Relaxed structures from a DFT study of a free-standing (001) film of 8 cation layers cut from tetragonal (P42/nmc) Hf0.5Zr0.5O2; indexed on a 3.6 × 3.6 × 5.2 Å cell, Hf and Zr in alternate planes, in-plane lattice relaxed, with areas as cut, bare

They can include metastable forms, forms that only their symmetry keeps from distorting, and reference structures, such as a clean host or a free molecule. Many lattices were held, and may come from another functional. Learned potentials proposed many of the starting structures, and made any amorphous part.

A film (8 Hf, 32 O and 8 Zr atoms), relaxed in r2SCAN+rVV10 with the lattice free:
48
Lattice="5.0948 0.3236 0 0.324 5.0953 0 0 0 34.1" pbc="T T F"
O 1.298 1.398 7.026
O 4.012 4.068 7.021
Zr 2.496 0.187 8.033
Hf 5.205 2.899 8.094
O 3.864 1.527 8.903
O 1.449 3.948 8.885
O 1.305 1.424 9.672
O 4.043 4.09 9.652
Hf 5.024 0.337 10.502
Zr 2.654 2.732 10.543
O 4.24 1.897 11.543
O 1.854 4.358 11.493
O 4.414 4.46 12.233
O 1.709 1.825 12.281
Zr 2.477 0.173 13.236
Hf 5.174 2.871 13.273
O 3.853 1.524 14.198
O 1.443 3.94 14.173
O 1.28 1.392 14.781
O 4.014 4.071 14.754
Hf 5.008 0.319 15.679
Zr 2.634 2.717 15.715
O 4.261 1.919 16.726
O 1.873 4.38 16.684
O 1.718 1.836 17.436
O 4.421 4.467 17.388
Zr 2.468 0.163 18.402
Hf 5.161 2.861 18.432
O 1.443 3.938 19.349
O 3.852 1.525 19.353
O 1.232 1.339 19.916
O 3.964 4.024 19.917
Hf 5.014 0.323 20.836
Zr 2.613 2.699 20.868
O 3.369 1.035 21.824
O 0.988 3.49 21.865
O 0.839 0.96 22.567
O 3.552 3.602 22.608
Hf 5.156 2.853 23.599
Zr 2.758 5.231 23.561
O 3.779 1.446 24.433
O 1.366 3.871 24.448
O 1.222 1.34 25.2
O 3.96 4.016 25.214
Hf 5.3 5.387 26.007
Zr 2.59 2.68 26.068
O 3.789 1.469 27.075
O 1.398 3.895 27.079
